Relaxed structures from a DFT study of GaEt3 adsorbed on AlN(0001), with NH2 on three in four of the top Al atoms and NH3 on the rest

They can include metastable forms and reference structures, such as a clean host or a free molecule. Learned potentials proposed many of the starting structures, and made any amorphous part.

A slab (Al48C6GaH51N60), relaxed in r2SCAN+rVV10 with the first 57 atoms held:
166
Lattice="10.7517 0 0 -5.3759 9.3113 0 0 0 33" pbc="T T F"
H 1.787 0.009 5
H -0.886 1.552 5
H 1.786 3.095 5
H 7.163 3.113 5
H 4.49 4.656 5
H 1.787 6.216 5
H 7.163 6.199 5
H -0.885 7.759 5
H 1.787 9.303 5
N 7.169 0.002 6.022
N 4.48 1.552 6.023
N 9.854 1.552 6.022
N 1.793 3.106 6.022
N 7.169 3.103 6.022
N -0.896 4.656 6.023
N 4.478 4.656 6.022
N -3.583 6.209 6.023
N 1.793 6.206 6.022
N -0.897 7.76 6.023
N 4.48 7.759 6.023
N -3.583 9.31 6.023
Al 3.621 0.063 6.587
Al 0.896 1.552 6.617
Al 6.199 1.552 6.587
Al 3.62 3.041 6.587
Al -1.755 3.167 6.587
Al 0.823 4.656 6.587
Al 6.272 4.656 6.617
Al -1.755 6.144 6.587
Al 3.62 6.271 6.587
Al 0.896 7.76 6.617
Al 6.199 7.759 6.587
Al 3.621 9.248 6.587
N 3.584 0 8.482
N 8.96 0 8.482
N 0.896 1.552 8.482
N 6.272 1.552 8.482
N -1.792 3.104 8.482
N 3.584 3.104 8.482
N 0.896 4.656 8.482
N 6.272 4.656 8.482
N -1.792 6.207 8.482
N 3.584 6.207 8.482
N -4.48 7.759 8.482
N 0.896 7.759 8.482
Al 1.792 0 9.07
Al 7.168 0 9.07
Al -0.896 1.552 9.07
Al 4.48 1.552 9.07
Al 1.792 3.104 9.07
Al 7.168 3.104 9.07
Al -0.896 4.656 9.07
Al 4.48 4.656 9.07
Al -3.584 6.207 9.07
Al 1.792 6.207 9.07
Al -0.896 7.759 9.07
Al 4.48 7.759 9.07
N 1.794 0.008 10.948
N 1.786 3.102 10.949
N 7.169 3.107 10.95
N 4.484 4.651 10.948
N 7.165 6.202 10.948
N -0.891 7.758 10.946
N -0.892 1.549 10.951
N 4.479 1.552 10.961
N -0.896 4.655 10.959
N 1.793 6.214 10.951
N 4.479 7.76 10.954
N 1.787 9.308 10.952
Al -4.474 7.763 11.55
Al 8.954 0.003 11.566
Al 0.895 1.554 11.582
Al 6.279 1.556 11.566
Al 3.575 3.108 11.565
Al 8.96 3.096 11.567
Al 0.902 4.66 11.563
Al 6.27 4.652 11.581
Al -1.795 6.214 11.558
Al 3.588 6.2 11.56
Al 0.893 7.76 11.583
Al -1.79 9.301 11.564
N 6.277 1.564 13.448
N 3.563 3.103 13.447
N 0.901 4.672 13.444
N -1.796 6.216 13.441
N 3.6 6.196 13.439
N -4.472 7.769 13.42
N 3.572 9.307 13.45
N 0.896 1.553 13.461
N -1.784 3.096 13.451
N 6.269 4.651 13.458
N 0.886 7.759 13.465
N -1.782 9.29 13.45
Al 4.477 1.552 13.965
Al -0.897 4.661 13.967
Al 4.489 7.758 13.973
Al 1.795 0.002 14.063
Al 7.156 0.004 14.083
Al 9.857 1.538 14.093
Al 1.768 3.111 14.085
Al 7.177 3.113 14.092
Al 4.483 4.639 14.084
Al 1.813 6.224 14.063
Al 7.155 6.213 14.052
Al -0.894 7.738 14.093
N 1.869 0.104 15.919
N 6.99 0.061 15.92
N 9.873 1.39 15.934
N 4.412 1.566 15.891
N 1.568 3.192 15.922
N 7.288 3.217 15.936
N 4.52 4.473 15.928
N -0.962 4.718 15.899
N 7.024 6.239 15.892
N 1.93 6.389 15.884
N 4.585 7.754 15.901
N -0.882 7.774 16.034
H 1.047 0.615 16.237
H 3.512 1.146 16.188
H 4.497 2.543 16.208
H -1.87 4.32 16.186
H 7.067 5.289 16.25
H -0.896 5.677 16.25
H 5.418 7.181 16.166
H -1.652 8.414 16.241
H -0.044 8.363 16.167
H 4.705 8.723 16.22
H 5.182 1.017 16.277
H -0.194 4.147 16.266
H 3.716 7.365 16.273
H 7.124 0.937 16.404
H 9.046 1.083 16.423
H 7.934 2.63 16.441
H 1.751 4.083 16.364
H 3.658 4.272 16.416
H 2.556 5.806 16.419
H -3.017 6.729 16.42
H -3.558 8.545 16.436
H -0.374 2.068 16.488
H 1.878 2.457 16.543
H 6.442 3.352 16.476
H 5.066 5.115 16.488
H 1.129 6.587 16.467
H 1.975 8.609 16.476
H 0.784 5.307 18.09
H 2.965 0.813 18.22
H 5.557 0.434 18.305
H -2.847 5.667 18.448
Ga -0.851 7.37 18.366
H 2.375 7.357 18.363
H -3.463 7.306 18.538
C 0.637 6.104 18.824
C -2.646 6.656 18.87
C -0.542 9.25 18.962
C 3.572 0.79 19.129
C 1.969 6.764 19.188
H 3.796 1.827 19.405
H 2.739 6.038 19.472
H 0.244 5.587 19.709
H 2.927 0.384 19.912
H -0.027 9.175 19.928
H 1.849 7.449 20.03
C -2.659 6.567 20.403
H -1.906 5.866 20.771
H 7.126 6.231 20.791
H -2.446 7.534 20.868

A slab (Al48C6GaH51N60), relaxed in r2SCAN+rVV10 with the first 57 atoms held:
166
Lattice="10.7517 0 0 -5.3759 9.3113 0 0 0 33" pbc="T T F"
H 1.787 0.009 5
H -0.886 1.552 5
H 1.786 3.095 5
H 7.163 3.113 5
H 4.49 4.656 5
H 1.787 6.216 5
H 7.163 6.199 5
H -0.885 7.759 5
H 1.787 9.303 5
N 7.169 0.002 6.022
N 4.48 1.552 6.023
N 9.854 1.552 6.022
N 1.793 3.106 6.022
N 7.169 3.103 6.022
N -0.896 4.656 6.023
N 4.478 4.656 6.022
N -3.583 6.209 6.023
N 1.793 6.206 6.022
N -0.897 7.76 6.023
N 4.48 7.759 6.023
N -3.583 9.31 6.023
Al 3.621 0.063 6.587
Al 0.896 1.552 6.617
Al 6.199 1.552 6.587
Al 3.62 3.041 6.587
Al -1.755 3.167 6.587
Al 0.823 4.656 6.587
Al 6.272 4.656 6.617
Al -1.755 6.144 6.587
Al 3.62 6.271 6.587
Al 0.896 7.76 6.617
Al 6.199 7.759 6.587
Al 3.621 9.248 6.587
N 3.584 0 8.482
N 8.96 0 8.482
N 0.896 1.552 8.482
N 6.272 1.552 8.482
N -1.792 3.104 8.482
N 3.584 3.104 8.482
N 0.896 4.656 8.482
N 6.272 4.656 8.482
N -1.792 6.207 8.482
N 3.584 6.207 8.482
N -4.48 7.759 8.482
N 0.896 7.759 8.482
Al 1.792 0 9.07
Al 7.168 0 9.07
Al -0.896 1.552 9.07
Al 4.48 1.552 9.07
Al 1.792 3.104 9.07
Al 7.168 3.104 9.07
Al -0.896 4.656 9.07
Al 4.48 4.656 9.07
Al -3.584 6.207 9.07
Al 1.792 6.207 9.07
Al -0.896 7.759 9.07
Al 4.48 7.759 9.07
N 1.787 0.007 10.949
N 1.788 3.1 10.948
N 7.164 6.202 10.944
N -0.888 7.76 10.945
N -0.892 1.55 10.954
N 4.481 1.555 10.958
N 7.168 3.107 10.951
N -0.894 4.654 10.959
N 4.483 4.652 10.951
N 1.79 6.211 10.95
N 4.477 7.76 10.955
N 1.79 9.31 10.953
Al 8.957 0.003 11.571
Al 0.895 1.557 11.587
Al 6.278 1.554 11.569
Al 3.575 3.107 11.567
Al 8.958 3.097 11.567
Al 0.905 4.655 11.564
Al 6.272 4.653 11.581
Al -1.796 6.214 11.551
Al 3.582 6.202 11.56
Al -4.477 7.758 11.552
Al 0.898 7.761 11.583
Al -1.794 9.307 11.551
N 0.906 4.657 13.45
N -1.797 6.217 13.424
N 3.585 6.198 13.437
N -4.475 7.757 13.425
N -1.794 9.306 13.424
N 0.895 1.562 13.472
N 6.275 1.559 13.456
N -1.788 3.099 13.453
N 3.563 3.104 13.453
N 6.273 4.652 13.459
N 0.9 7.761 13.463
N 3.581 9.308 13.46
Al 4.473 1.546 13.972
Al -0.897 4.668 13.96
Al 4.488 7.75 13.983
Al 7.161 0.002 14.093
Al 9.856 1.544 14.09
Al 1.774 3.11 14.103
Al 7.175 3.113 14.092
Al 4.484 4.649 14.066
Al -3.584 6.211 14.07
Al 1.8 6.216 14.077
Al -0.899 7.761 14.063
Al -3.581 9.304 14.054
N 7.042 0.043 15.94
N 1.826 0.078 15.899
N 9.908 1.44 15.931
N 4.435 1.525 15.909
N 7.296 3.199 15.935
N 4.512 4.527 15.916
N -0.863 4.786 15.879
N 7.093 6.208 15.926
N 1.883 6.285 15.93
N -0.852 7.698 15.919
N 4.532 7.655 15.918
N 1.78 3.098 16.033
H -0.829 5.801 16.125
H 0.934 0.471 16.202
H 3.559 1.061 16.207
H 1.852 2.099 16.25
H 4.474 2.501 16.242
H 7.188 5.242 16.238
H 5.377 7.112 16.191
H 3.667 7.184 16.234
H -0.053 8.249 16.232
H 5.237 0.99 16.256
H 2.706 3.455 16.273
H -0.056 4.311 16.287
H -1.719 4.387 16.269
H 5.354 4.915 16.326
H 1.084 6.75 16.346
H 4.597 8.591 16.318
H 7.21 0.924 16.403
H 9.108 1.09 16.437
H 8.039 2.674 16.374
H 3.775 5.018 16.407
H 1.91 5.39 16.405
H -2.919 6.692 16.419
H -1.634 8.102 16.417
H -3.48 8.528 16.425
H -0.359 2.107 16.517
H 2.03 8.604 16.512
H 6.498 3.224 16.554
H 0.061 0.372 18.211
H -1.166 3.474 18.202
H -0.299 5.958 18.241
H 2.575 0.93 18.324
H 2.977 5.389 18.312
H 4.632 3.4 18.354
Ga 1.445 3.262 18.522
C -0.421 3.864 18.903
C 1.837 1.37 19.002
C 2.891 4.546 19.005
C 0.624 0.449 19.145
C -0.592 5.37 19.115
C 4.255 3.897 19.251
H -1.624 5.647 19.356
H -4.476 8.743 19.443
H 5.016 4.622 19.559
H -0.643 3.343 19.844
H -0.074 0.826 19.897
H 2.534 5.001 19.938
H 0.033 5.718 19.941
H 2.347 1.446 19.971
H 4.197 3.137 20.034

A slab (Al48H36N60), relaxed in r2SCAN+rVV10 with the first 57 atoms held:
144
Lattice="10.7517 0 0 -5.3759 9.3113 0 0 0 29" pbc="T T F"
H 1.787 0.009 5
H -0.886 1.552 5
H 1.786 3.095 5
H 7.163 3.113 5
H 4.49 4.656 5
H 1.787 6.216 5
H 7.163 6.199 5
H -0.885 7.759 5
H 1.787 9.303 5
N 7.169 0.002 6.022
N 4.48 1.552 6.023
N 9.854 1.552 6.022
N 1.793 3.106 6.022
N 7.169 3.103 6.022
N -0.896 4.656 6.023
N 4.478 4.656 6.022
N -3.583 6.209 6.023
N 1.793 6.206 6.022
N -0.897 7.76 6.023
N 4.48 7.759 6.023
N -3.583 9.31 6.023
Al 3.621 0.063 6.587
Al 0.896 1.552 6.617
Al 6.199 1.552 6.587
Al 3.62 3.041 6.587
Al -1.755 3.167 6.587
Al 0.823 4.656 6.587
Al 6.272 4.656 6.617
Al -1.755 6.144 6.587
Al 3.62 6.271 6.587
Al 0.896 7.76 6.617
Al 6.199 7.759 6.587
Al 3.621 9.248 6.587
N 3.584 0 8.482
N 8.96 0 8.482
N 0.896 1.552 8.482
N 6.272 1.552 8.482
N -1.792 3.104 8.482
N 3.584 3.104 8.482
N 0.896 4.656 8.482
N 6.272 4.656 8.482
N -1.792 6.207 8.482
N 3.584 6.207 8.482
N -4.48 7.759 8.482
N 0.896 7.759 8.482
Al 1.792 0 9.07
Al 7.168 0 9.07
Al -0.896 1.552 9.07
Al 4.48 1.552 9.07
Al 1.792 3.104 9.07
Al 7.168 3.104 9.07
Al -0.896 4.656 9.07
Al 4.48 4.656 9.07
Al -3.584 6.207 9.07
Al 1.792 6.207 9.07
Al -0.896 7.759 9.07
Al 4.48 7.759 9.07
N 1.786 3.099 10.945
N 4.486 4.653 10.945
N 1.79 6.214 10.945
N 1.793 0.004 10.952
N 7.162 -0.001 10.951
N -0.893 1.548 10.951
N 4.481 1.55 10.958
N 7.17 3.109 10.951
N -0.898 4.655 10.958
N 7.163 6.206 10.952
N -0.893 7.756 10.951
N 4.48 7.761 10.958
Al 8.951 0.003 11.567
Al 0.895 1.55 11.582
Al 6.278 1.557 11.567
Al 3.578 3.108 11.553
Al 8.961 3.095 11.567
Al 0.902 4.659 11.553
Al 6.273 4.655 11.582
Al -1.799 6.211 11.567
Al 3.583 6.2 11.553
Al -4.474 7.763 11.567
Al 0.895 7.761 11.582
Al -1.792 9.304 11.567
N 3.571 3.108 13.427
N 0.905 4.664 13.427
N 3.586 6.194 13.427
N 0.894 1.55 13.461
N 6.277 1.571 13.452
N -1.779 3.089 13.452
N 6.273 4.654 13.461
N -1.804 6.204 13.451
N -4.478 7.771 13.451
N 0.895 7.761 13.46
N -1.784 9.303 13.451
N 3.564 9.306 13.452
Al 4.476 1.561 13.969
Al -0.887 4.654 13.969
Al 4.473 7.751 13.97
Al 1.802 0.009 14.088
Al 7.143 0.006 14.085
Al 9.861 1.528 14.084
Al 1.783 3.109 14.063
Al 7.185 3.121 14.085
Al 4.478 4.645 14.063
Al 1.801 6.212 14.062
Al 7.154 6.212 14.088
Al -0.894 7.745 14.089
N 1.92 0.114 15.932
N 6.954 0.059 15.927
N 9.909 1.337 15.927
N 4.435 1.646 15.9
N 1.66 3.125 15.924
N 7.325 3.259 15.928
N 4.523 4.532 15.924
N -0.794 4.647 15.9
N 1.874 6.308 15.923
N 7.003 6.264 15.932
N -0.865 7.589 15.932
N 4.418 7.674 15.901
H 3.536 1.255 16.211
H 1.686 2.156 16.239
H 4.504 2.65 16.173
H 0.041 4.084 16.173
H 5.348 5.041 16.239
H -0.683 5.62 16.211
H 1.022 6.768 16.239
H 5.205 7.091 16.213
H 3.513 7.232 16.173
H 5.21 1.088 16.269
H -1.665 4.253 16.266
H 4.513 8.624 16.269
H 7.161 0.926 16.401
H 9.051 1.084 16.396
H 7.968 2.643 16.404
H 2.441 3.556 16.403
H 3.757 4.993 16.4
H 1.858 5.414 16.399
H -3.58 7.13 16.42
H -1.701 7.304 16.421
H -2.794 8.845 16.425
H 1.065 0.208 16.464
H -0.331 1.99 16.504
H 6.501 3.384 16.501
H 7.351 5.48 16.468
H -0.359 8.282 16.468
H 1.883 8.597 16.503
